Relaxed point defects in La2MgTiO6 (P21/c)

Each is one defect in a periodic cell, named by the atoms that it adds and removes. Nearby atoms may have rearranged, and its site needn't be the most stable one. Unless it was free, the lattice is the bulk crystal's, which may come from another functional.

One O vacancy (La16Mg8O47Ti8), relaxed in r2SCAN:
79
Lattice="-11.1161 0 -0.0082 -5.5517 5.5882 7.8611 11.1035 0 -15.7222" pbc="T T T"
O -0.429 0.111 -13.712
O 5.112 0.077 -13.697
O 1.529 1.154 -12.096
O 7.083 1.157 -12.102
Ti -0.013 0 -11.797
Mg 2.762 2.781 -11.794
Mg 8.315 2.793 -11.787
O -1.174 1.557 -11.461
O 4.395 1.555 -11.461
La -2.753 0.205 -9.84
La 2.8 0.176 -9.827
O -3.231 2.708 -9.776
O 2.341 2.697 -9.77
La -0.044 2.975 -9.822
La 5.501 2.977 -9.826
O -1.25 1.637 -8.184
O 4.307 1.623 -8.178
O -1.623 4.344 -8.202
O 3.927 4.346 -8.19
Mg -0.014 0.004 -7.861
Ti -2.782 2.811 -7.862
Ti 2.77 2.79 -7.858
Mg -0.017 5.581 -7.861
O -3.952 1.241 -7.53
O 1.612 1.233 -7.53
O -4.308 4.006 -7.549
O 1.232 3.957 -7.545
O -2.362 2.9 -5.951
O 3.206 2.891 -5.95
La -5.52 2.613 -5.915
La 0.025 2.616 -5.898
La -2.815 5.411 -5.879
La 2.733 5.407 -5.888
O -5.993 0.082 -5.85
O -0.457 0.099 -5.845
O -4.024 1.164 -4.262
O 1.526 1.161 -4.261
O -4.423 4.02 -4.261
O 1.148 4.021 -4.256
Ti -5.566 0.003 -3.936
Ti -0.018 0.005 -3.935
Mg -2.789 2.794 -3.929
Mg 2.77 2.788 -3.931
Ti -0.008 5.568 -3.916
O -6.719 1.556 -3.617
O -1.172 1.557 -3.6
O -7.115 4.423 -3.615
O -1.559 4.426 -3.614
La -8.314 0.16 -1.995
La -2.751 0.175 -1.976
La -5.603 2.974 -1.969
O -5.137 5.485 -2.021
O 0.424 5.478 -2.013
O -8.777 2.651 -1.91
O -3.237 2.691 -1.912
La -0.032 2.943 -1.926
O -6.853 1.592 -0.314
O -1.279 1.608 -0.319
O -1.644 4.345 -0.318
O -7.195 4.381 -0.336
Mg -0.022 0.003 0.001
Ti -8.319 2.808 -0.02
Ti -2.8 2.787 0.007
Mg -0.007 5.58 0
O -3.965 1.234 0.344
O -9.901 3.923 0.31
O -4.349 3.949 0.317
O -7.952 2.805 1.892
O -2.382 2.887 1.917
La -11.107 2.646 1.984
La -5.526 2.595 1.978
La -8.39 5.401 1.965
La -2.823 5.402 1.966
O -9.948 4.035 3.606
O -4.41 4.028 3.605
O -12.643 4.408 4.23
O -7.106 4.414 4.225
O -10.688 5.501 5.837
O -5.147 5.5 5.841
